Relaxed structures: R-3c AlF3(01-12) on P21/c TaON(100)

1 cell of AlF3(01-12) on 1 of TaON(100), with [2-1-10] along [010]; the film is strained by +4.9% and +3.5% in the plane and +0.4% along its normal. The learned potential PET-MAD placed the film on the substrate, for up to three pairs of terminations. DFT then relaxed up to 6 Å on each side of the interface, with the rest of the substrate held and the rest of the film rigid, and the same atoms of each slab alone.

The interface (12 Al, 36 F, 16 N, 16 O and 16 Ta atoms), relaxed in r2SCAN+rVV10:
96
Lattice="5.0313 0 0 0 5.1739 0 0 0 53.76" pbc="T T F"
O 1.169 0.209 6.719
O 1.349 2.797 6.718
Ta 2.158 1.401 7.861
Ta 0.357 3.987 7.864
N 3.767 0.172 8.452
N 3.779 2.757 8.454
N 1.295 0.059 9.206
N 1.22 2.645 9.207
Ta 4.754 1.399 9.821
Ta 2.793 3.986 9.819
O 3.395 2.288 10.947
O 4.152 4.875 10.945
O 0.858 1.373 11.599
O 1.659 3.96 11.598
Ta 2.291 2.242 12.703
Ta 0.225 4.829 12.703
N 3.742 0.995 13.434
N 3.805 3.582 13.434
N 1.29 0.886 13.993
N 1.226 3.473 13.993
Ta 4.807 2.226 14.725
Ta 2.74 4.813 14.725
O 4.168 0.496 15.849
O 3.379 3.083 15.849
O 0.864 2.208 16.467
O 1.652 4.795 16.467
Ta 0.225 0.478 17.591
Ta 2.291 3.065 17.591
N 3.742 1.818 18.322
N 3.805 4.405 18.322
N 1.29 1.709 18.881
N 1.226 4.296 18.881
Ta 2.74 0.463 19.613
Ta 4.807 3.049 19.613
O 4.165 1.313 20.739
O 3.374 3.917 20.729
O 0.864 3.023 21.346
O 1.635 0.438 21.37
Ta 0.247 1.295 22.495
Ta 2.257 3.9 22.473
N 3.733 2.648 23.112
N 3.792 0.055 23.217
N 1.296 2.553 23.753
N 1.236 5.115 23.855
Ta 2.828 1.358 24.506
Ta 4.728 3.875 24.452
O 4.087 2.328 25.522
O 3.727 4.91 25.795
F 1.617 1.68 26.113
F 0.34 3.564 27.434
Al 3.917 4.718 27.692
F 0.005 0.957 27.764
Al 1.408 2.086 27.828
F 2.797 3.273 27.817
F 2.548 0.672 28.105
F 4.244 4.574 29.496
F 1.118 2.261 29.551
F 2.752 0.9 31.012
F 2.64 3.487 31.072
Al 1.448 2.148 31.303
Al 3.95 4.714 31.263
F 0.236 0.79 31.471
F 0.129 3.38 31.576
F 1.855 2.15 33.039
F 3.564 4.741 33.034
F 0.024 1.136 34.489
F 0.361 3.713 34.496
Al 1.45 2.259 34.772
Al 3.97 4.848 34.771
F 2.546 0.808 35.05
F 2.867 3.396 35.047
F 1.048 2.359 36.506
F 4.371 4.942 36.511
F 2.877 1.331 37.968
F 2.54 3.928 37.961
Al 1.454 2.466 38.243
Al 3.966 5.051 38.244
F 0.351 1.014 38.519
F 0.031 3.6 38.522
F 1.855 2.56 39.982
F 3.564 5.151 39.978
F 0.024 1.545 41.433
F 0.361 4.123 41.44
Al 1.457 2.668 41.685
Al 3.974 0.083 41.757
F 2.566 1.233 41.996
F 2.855 3.817 41.996
F 1.031 2.71 43.4
F 4.318 0.12 43.543
F 2.76 1.501 45.041
F 2.714 3.974 45.049
Al 1.462 2.715 45.078
Al 4.01 0.13 45.407
F 0.322 1.433 45.53
F 0.276 3.955 45.529
F 3.651 0.137 47.032

The strained slab of R-3c AlF3(01-12) alone (12 Al and 36 F atoms), relaxed in r2SCAN+rVV10:
48
Lattice="5.0313 0 0 0 5.1739 0 0 0 34.56" pbc="T T F"
F 1.776 2.131 6.766
F 0.109 0.813 8.27
F 0.121 3.465 8.268
Al 1.434 2.133 8.389
F 2.701 0.777 8.739
F 2.715 3.476 8.738
Al 3.979 4.72 8.699
F 1.135 2.136 10.239
F 4.388 4.721 10.382
F 2.76 0.885 11.802
F 2.692 3.474 11.803
Al 1.468 2.146 12.027
Al 3.98 4.733 12.104
F 0.245 0.825 12.329
F 0.175 3.397 12.33
F 1.852 2.154 13.822
F 3.561 4.745 13.817
F 0.021 1.14 15.272
F 0.359 3.717 15.279
Al 1.448 2.263 15.555
Al 3.967 4.852 15.554
F 2.544 0.812 15.833
F 2.864 3.401 15.83
F 1.046 2.363 17.289
F 4.368 4.946 17.293
F 2.537 3.932 18.744
F 2.874 1.335 18.75
Al 1.451 2.47 19.026
Al 3.963 5.055 19.027
F 0.348 1.018 19.302
F 0.028 3.604 19.305
F 1.852 2.564 20.765
F 3.561 5.155 20.761
F 0.021 1.549 22.216
F 0.359 4.127 22.222
Al 3.972 0.087 22.539
Al 1.454 2.672 22.468
F 2.564 1.237 22.779
F 2.852 3.821 22.779
F 1.029 2.714 24.183
F 4.316 0.124 24.326
F 2.757 1.505 25.824
F 2.711 3.978 25.832
Al 1.46 2.719 25.86
Al 4.007 0.134 26.19
F 0.319 1.438 26.313
F 0.273 3.959 26.312
F 3.648 0.141 27.815
